Relaxed structures from a DFT study of Hf on Zn's site in Zn2SnO4 (P4122)

They can include metastable forms and reference structures, such as a clean host or a free molecule. Learned potentials proposed many of the starting structures, and made any amorphous part.

A periodic cell (HfO64Sn16Zn31, charge +1, net moment 1 μB), relaxed in DD-RSH-CAM:
112
Lattice="6.133 6.133 -8.6148 6.133 -6.133 -8.6148 -6.133 6.133 -8.6148" pbc="T T T"
O 6.011 4.597 -23.659
Zn 4.639 6.121 -23.587
O 4.539 3.21 -21.65
O 4.545 6.048 -21.566
Zn 6.134 4.734 -21.531
O 7.721 3.205 -21.438
Zn 4.575 7.681 -20.426
O 2.945 4.535 -19.479
Sn 7.572 3.073 -19.393
O 6.225 4.562 -19.439
O 2.904 1.575 -19.276
O 6.217 1.58 -19.329
O 9.061 1.597 -19.261
O 2.917 7.734 -19.276
Zn 4.607 4.612 -18.305
O 7.693 0.068 -17.279
O 1.533 2.885 -17.336
O 7.718 2.944 -17.329
O 1.572 6.222 -17.287
O 1.59 9.068 -17.33
O 1.565 0.105 -17.23
O 4.563 0.068 -17.187
O 10.691 0.104 -17.236
Zn 6.128 1.388 -17.233
Sn 3.143 1.453 -17.245
Sn 9.114 1.452 -17.221
O 4.551 6.229 -17.179
Sn 3.063 7.583 -17.229
O 4.539 2.944 -17.136
Zn 7.65 4.612 -16.159
Zn 1.546 4.634 -16.126
Zn 1.556 10.634 -16.094
O -0.088 1.584 -15.17
O 3.196 1.596 -15.205
O 9.352 1.574 -15.189
O 3.197 7.727 -15.18
Zn 4.743 -0.006 -15.066
O 6.039 1.581 -15.137
Sn 4.684 3.073 -15.073
Zn 4.732 6.14 -15.082
Zn -1.396 6.154 -15.078
O -0.088 7.726 -15.134
Sn -1.451 9.207 -15.087
O 3.201 -1.593 -14.968
O 9.331 -1.574 -14.97
Sn -1.496 3.097 -15.041
O -0.108 4.541 -15.034
O 3.192 4.535 -14.98
O 6.032 4.561 -15.026
Zn 1.602 1.549 -13.956
Zn 7.648 1.548 -13.974
Zn 1.547 7.681 -14.003
O 4.539 -2.93 -13.024
O 4.55 -0.089 -12.973
O -1.606 3.19 -13.021
O 4.536 3.205 -13.027
O -1.586 6.038 -12.987
O 4.55 6.043 -12.973
Sn 9.194 -1.454 -12.914
Sn 3.063 -1.449 -12.918
Zn 6.126 -1.391 -12.932
O 1.574 -0.09 -12.878
O 7.709 -0.094 -12.864
Zn -0.001 4.742 -12.919
Sn 3.06 4.683 -12.932
Zn 6.123 4.733 -12.934
O 1.574 6.044 -12.878
O 7.729 -2.944 -12.832
O 1.584 3.202 -12.827
O 7.717 3.21 -12.816
Zn -1.526 7.681 -11.877
Zn 4.522 7.682 -11.895
Zn 4.578 1.548 -11.848
O 2.931 -1.598 -10.871
O 2.923 4.54 -10.882
O -3.206 4.56 -10.878
Sn 7.623 -3.032 -10.813
O 6.231 -1.592 -10.817
Zn 1.392 0.007 -10.768
Zn 7.52 0.021 -10.773
Sn 1.444 3.062 -10.771
Sn 7.577 3.074 -10.763
O 0.087 4.551 -10.832
O 6.246 4.596 -10.806
Zn 1.38 6.127 -10.785
O 6.214 -4.549 -10.68
O 0.085 1.579 -10.718
O 2.927 1.594 -10.672
O 6.213 1.593 -10.718
Zn 4.568 4.501 -9.756
Zn 4.577 -1.498 -9.726
Zn -1.536 4.559 -9.701
O 1.573 0.095 -8.671
O 1.59 2.932 -8.722
Hf 6.127 -4.768 -8.616
O 4.551 0.09 -8.563
Zn -0.004 1.403 -8.618
Sn 3.06 1.45 -8.624
Zn 6.129 1.4 -8.618
O 4.59 -3.248 -8.518
O -1.6 2.932 -8.513
O 4.534 2.935 -8.521
Zn 1.528 4.559 -7.534
O 3.207 1.601 -6.576
O -0.094 1.579 -6.518
Sn -1.452 3.063 -6.465
O 3.18 -1.6 -6.37
O -0.096 4.552 -6.404
Zn 1.548 1.547 -5.426
Sn 3.06 -1.454 -4.318
O 1.578 -0.084 -4.285
Zn 1.485 -0.013 -2.263
